Relaxed structures from a DFT study of O on N's site next to a vacancy of N in Si3N4 (P63/m)

They can include metastable forms, forms that only their symmetry keeps from distorting, and reference structures, such as a clean host or a free molecule. Many lattices were held, and may come from another functional. Learned potentials proposed many of the starting structures, and made any amorphous part.

A supercell with the defect (46 N, 1 O and 36 Si atoms), relaxed in r2SCAN:
83
Lattice="3.8027 -6.5865 -5.8122 3.8027 6.5865 -5.8122 7.6055 0 5.8122" pbc="T T T"
N 6.283 -1.983 -9.476
N 6.595 2.161 -9.465
N 9.987 -0.212 -9.446
Si 5.381 -1.709 -8.011
Si 10.028 -1.149 -7.983
Si 7.394 2.654 -8.007
Si 5.177 1.1 -6.566
N 6.581 2.141 -6.557
Si 7.841 -2.687 -6.531
N 6.255 -2.006 -6.531
N 9.992 -0.21 -6.526
Si 9.816 1.513 -6.54
N 3.779 -2.186 -5.199
N 5.184 -4.635 -5.123
Si 3.599 -3.914 -5.131
N 8.606 -2.163 -5.067
Si 5.372 -1.526 -5.119
Si 13.046 -1.481 -5.092
Si 10.008 -1.143 -5.06
N 5.226 0.194 -5.089
N 12.892 0.247 -5.13
N 8.98 1.975 -5.089
Si 7.392 2.669 -5.095
N 4.833 4.379 -5.099
N 7.587 4.392 -5.058
Si 6.211 5.415 -5.079
N 11.439 -2.137 -4.994
Si 7.718 -2.663 -3.65
N 6.123 -2.019 -3.664
Si 6.016 -5.075 -3.643
N 7.604 -4.385 -3.635
N 10.398 -4.211 -3.567
N 2.393 -0.242 -3.648
N 9.935 -0.198 -3.617
Si 5.225 1.138 -3.629
Si 12.795 1.121 -3.635
Si 9.806 1.526 -3.626
N 3.841 2.171 -3.639
N 6.607 2.179 -3.622
N 11.412 2.171 -3.63
Si 4.046 3.887 -3.639
N 10.02 4.605 -3.614
N 5.178 -4.628 -2.189
Si 10.962 -3.168 -2.175
N 3.779 -2.214 -2.197
N 8.294 -2.02 -2.178
Si 5.366 -1.531 -2.174
Si 2.406 -1.183 -2.186
Si 9.787 -1.171 -2.177
N 12.767 0.089 -2.199
N 5.255 0.201 -2.162
O 1.575 1.833 -2.181
N 8.985 1.994 -2.17
Si 7.411 2.704 -2.166
N 4.844 4.388 -2.178
Si 9.213 5.102 -2.168
N 7.62 4.422 -2.15
Si 9.044 -5.349 -0.759
N 10.394 -4.234 -0.8
N 7.6 -4.385 -0.733
Si 7.705 -2.663 -0.709
N 6.123 -2.002 -0.685
N 2.403 -0.236 -0.726
N 9.919 -0.203 -0.73
Si 5.247 1.162 -0.705
Si 2.275 1.479 -0.723
Si 9.803 1.522 -0.718
N 3.847 2.179 -0.714
N 6.626 2.217 -0.693
N 11.409 2.163 -0.735
Si 11.62 3.881 -0.731
N 10.045 4.612 -0.729
N 8.571 -2.172 0.719
Si 9.98 -1.172 0.698
Si 5.366 -1.498 0.768
N 5.291 0.245 0.771
N 8.997 1.98 0.767
Si 7.429 2.724 0.78
Si 7.798 -2.693 2.18
Si 5.252 1.242 2.211
Si 9.876 1.475 2.173
N 8.613 -2.197 3.628
N 5.267 0.247 3.631

A supercell with the defect (46 N, 1 O and 36 Si atoms), relaxed in HSE06:
83
Lattice="3.8027 -6.5865 -5.8122 3.8027 6.5865 -5.8122 7.6055 0 5.8122" pbc="T T T"
N 6.283 -1.985 -9.476
N 6.594 2.162 -9.467
N 9.986 -0.212 -9.446
Si 5.383 -1.709 -8.011
Si 10.029 -1.149 -7.983
Si 7.392 2.655 -8.008
Si 5.176 1.1 -6.567
N 6.58 2.143 -6.558
Si 7.843 -2.688 -6.53
N 6.257 -2.007 -6.533
N 9.992 -0.21 -6.526
Si 9.815 1.514 -6.539
N 3.78 -2.186 -5.208
N 5.183 -4.636 -5.123
Si 3.598 -3.913 -5.133
N 8.608 -2.164 -5.066
Si 5.373 -1.528 -5.121
Si 13.046 -1.482 -5.091
Si 10.009 -1.143 -5.059
N 5.226 0.193 -5.089
N 12.891 0.247 -5.129
N 8.979 1.975 -5.088
Si 7.39 2.67 -5.096
N 4.833 4.38 -5.098
N 7.587 4.392 -5.058
Si 6.211 5.416 -5.08
N 11.439 -2.137 -4.988
N 6.125 -2.018 -3.665
Si 6.014 -5.074 -3.643
N 7.602 -4.386 -3.635
N 10.394 -4.211 -3.566
Si 7.72 -2.664 -3.65
N 2.395 -0.242 -3.649
N 9.936 -0.197 -3.617
Si 5.225 1.137 -3.629
Si 12.795 1.12 -3.635
Si 9.806 1.528 -3.625
N 3.842 2.171 -3.64
N 6.607 2.179 -3.623
N 11.412 2.171 -3.629
Si 4.048 3.886 -3.638
N 10.021 4.606 -3.615
N 5.177 -4.628 -2.188
Si 10.957 -3.169 -2.175
N 3.78 -2.214 -2.2
N 8.296 -2.022 -2.177
Si 5.367 -1.532 -2.175
Si 2.408 -1.182 -2.187
Si 9.786 -1.169 -2.177
N 12.769 0.088 -2.199
N 5.253 0.2 -2.162
O 1.58 1.835 -2.181
N 8.984 1.994 -2.169
Si 7.409 2.705 -2.166
N 4.846 4.388 -2.177
Si 9.213 5.102 -2.169
N 7.62 4.422 -2.149
Si 9.041 -5.351 -0.759
N 10.391 -4.235 -0.801
N 7.598 -4.386 -0.733
Si 7.707 -2.664 -0.709
N 6.125 -2 -0.685
N 2.404 -0.236 -0.727
N 9.921 -0.202 -0.73
Si 5.247 1.161 -0.704
Si 2.277 1.48 -0.724
Si 9.802 1.524 -0.716
N 3.849 2.179 -0.713
N 6.626 2.215 -0.693
N 11.408 2.162 -0.735
Si 11.62 3.881 -0.731
N 10.044 4.611 -0.729
N 8.572 -2.173 0.72
Si 9.981 -1.172 0.696
Si 5.365 -1.499 0.768
N 5.288 0.245 0.771
N 8.996 1.98 0.769
Si 7.427 2.724 0.782
Si 7.8 -2.694 2.181
Si 5.248 1.241 2.211
Si 9.877 1.476 2.174
N 8.614 -2.196 3.629
N 5.264 0.247 3.631

A supercell with the defect (46 N, 1 O and 36 Si atoms), relaxed in PBEsol:
83
Lattice="3.8027 -6.5865 -5.8122 3.8027 6.5865 -5.8122 7.6055 0 5.8122" pbc="T T T"
N 6.29 -1.993 -9.473
N 6.58 2.158 -9.465
N 9.99 -0.196 -9.446
Si 5.372 -1.729 -8.012
Si 10.037 -1.134 -7.982
Si 7.378 2.657 -8.007
Si 5.165 1.085 -6.569
N 6.566 2.137 -6.558
Si 7.857 -2.688 -6.533
N 6.262 -2.017 -6.535
N 9.998 -0.196 -6.525
Si 9.812 1.53 -6.539
N 3.777 -2.187 -5.215
N 5.174 -4.624 -5.121
Si 3.582 -3.914 -5.13
N 8.62 -2.158 -5.068
Si 5.378 -1.542 -5.123
Si 13.054 -1.494 -5.09
Si 10.019 -1.129 -5.057
N 5.222 0.18 -5.088
N 12.894 0.236 -5.132
N 8.969 1.986 -5.089
Si 7.374 2.672 -5.097
N 4.845 4.382 -5.099
N 7.585 4.394 -5.058
Si 6.218 5.432 -5.079
N 11.44 -2.135 -4.978
Si 7.738 -2.663 -3.65
N 6.13 -2.038 -3.666
Si 6.012 -5.056 -3.643
N 7.609 -4.386 -3.636
N 10.39 -4.214 -3.559
N 2.397 -0.227 -3.647
N 9.944 -0.182 -3.616
Si 5.213 1.125 -3.628
Si 12.784 1.106 -3.634
Si 9.798 1.543 -3.626
N 3.837 2.171 -3.636
N 6.59 2.179 -3.623
N 11.412 2.17 -3.63
Si 4.061 3.886 -3.637
N 10.029 4.591 -3.614
N 5.17 -4.617 -2.188
Si 10.973 -3.177 -2.174
N 3.78 -2.213 -2.201
N 8.306 -2.004 -2.178
Si 5.376 -1.548 -2.174
Si 2.415 -1.169 -2.187
Si 9.814 -1.164 -2.177
N 12.755 0.069 -2.2
N 5.254 0.187 -2.161
O 1.539 1.855 -2.181
N 8.973 2.005 -2.17
Si 7.391 2.708 -2.166
N 4.86 4.391 -2.178
Si 9.219 5.087 -2.167
N 7.62 4.423 -2.145
Si 9.041 -5.36 -0.761
N 10.386 -4.239 -0.806
N 7.604 -4.386 -0.734
Si 7.725 -2.664 -0.71
N 6.131 -2.019 -0.684
N 2.405 -0.22 -0.729
N 9.929 -0.188 -0.731
Si 5.237 1.15 -0.705
Si 2.264 1.498 -0.724
Si 9.795 1.538 -0.719
N 3.845 2.18 -0.718
N 6.609 2.219 -0.692
N 11.408 2.162 -0.735
Si 11.635 3.878 -0.731
N 10.052 4.598 -0.728
N 8.585 -2.168 0.72
Si 9.989 -1.157 0.695
Si 5.371 -1.512 0.769
N 5.291 0.234 0.773
N 8.986 1.99 0.766
Si 7.412 2.726 0.782
Si 7.815 -2.696 2.18
Si 5.249 1.231 2.212
Si 9.864 1.492 2.173
N 8.626 -2.193 3.628
N 5.265 0.233 3.631

A supercell with the defect (46 N, 1 O and 36 Si atoms), relaxed in RPBE:
83
Lattice="3.8027 -6.5865 -5.8122 3.8027 6.5865 -5.8122 7.6055 0 5.8122" pbc="T T T"
N 6.288 -1.988 -9.472
N 6.584 2.155 -9.464
N 9.987 -0.198 -9.446
Si 5.367 -1.729 -8.012
Si 10.035 -1.135 -7.983
Si 7.381 2.655 -8.007
Si 5.168 1.085 -6.569
N 6.571 2.133 -6.559
Si 7.852 -2.686 -6.533
N 6.26 -2.013 -6.537
N 9.996 -0.197 -6.525
Si 9.814 1.528 -6.539
N 3.777 -2.186 -5.213
N 5.173 -4.63 -5.12
Si 3.585 -3.915 -5.129
N 8.615 -2.154 -5.069
Si 5.378 -1.54 -5.123
Si 13.054 -1.49 -5.09
Si 10.016 -1.129 -5.058
N 5.227 0.182 -5.088
N 12.901 0.239 -5.133
N 8.969 1.98 -5.089
Si 7.377 2.67 -5.097
N 4.84 4.385 -5.098
N 7.585 4.394 -5.058
Si 6.214 5.43 -5.079
N 11.44 -2.134 -4.98
N 6.127 -2.037 -3.666
Si 6.014 -5.059 -3.643
N 7.612 -4.385 -3.635
N 10.398 -4.214 -3.558
Si 7.736 -2.66 -3.65
N 2.393 -0.23 -3.646
N 9.944 -0.185 -3.616
Si 5.215 1.127 -3.628
Si 12.787 1.107 -3.634
Si 9.799 1.539 -3.625
N 3.835 2.171 -3.633
N 6.594 2.177 -3.623
N 11.412 2.17 -3.631
Si 4.057 3.887 -3.636
N 10.028 4.594 -3.614
N 5.171 -4.621 -2.188
Si 10.975 -3.169 -2.174
N 3.779 -2.214 -2.201
N 8.3 -1.992 -2.179
Si 5.375 -1.546 -2.174
Si 2.412 -1.172 -2.186
Si 9.813 -1.167 -2.177
N 12.755 0.07 -2.2
N 5.26 0.188 -2.161
O 1.526 1.85 -2.181
N 8.972 2 -2.17
Si 7.394 2.708 -2.167
N 4.855 4.394 -2.178
Si 9.22 5.091 -2.167
N 7.62 4.425 -2.146
Si 9.047 -5.358 -0.762
N 10.394 -4.24 -0.808
N 7.607 -4.385 -0.736
Si 7.723 -2.661 -0.711
N 6.129 -2.019 -0.684
N 2.4 -0.222 -0.728
N 9.929 -0.19 -0.731
Si 5.24 1.152 -0.705
Si 2.261 1.495 -0.725
Si 9.796 1.535 -0.719
N 3.842 2.179 -0.719
N 6.611 2.219 -0.692
N 11.409 2.162 -0.734
Si 11.632 3.879 -0.73
N 10.052 4.601 -0.727
N 8.581 -2.164 0.72
Si 9.987 -1.159 0.696
Si 5.371 -1.509 0.769
N 5.3 0.236 0.773
N 8.984 1.984 0.765
Si 7.414 2.727 0.781
Si 7.812 -2.695 2.18
Si 5.257 1.234 2.212
Si 9.861 1.489 2.174
N 8.621 -2.191 3.629
N 5.276 0.236 3.63
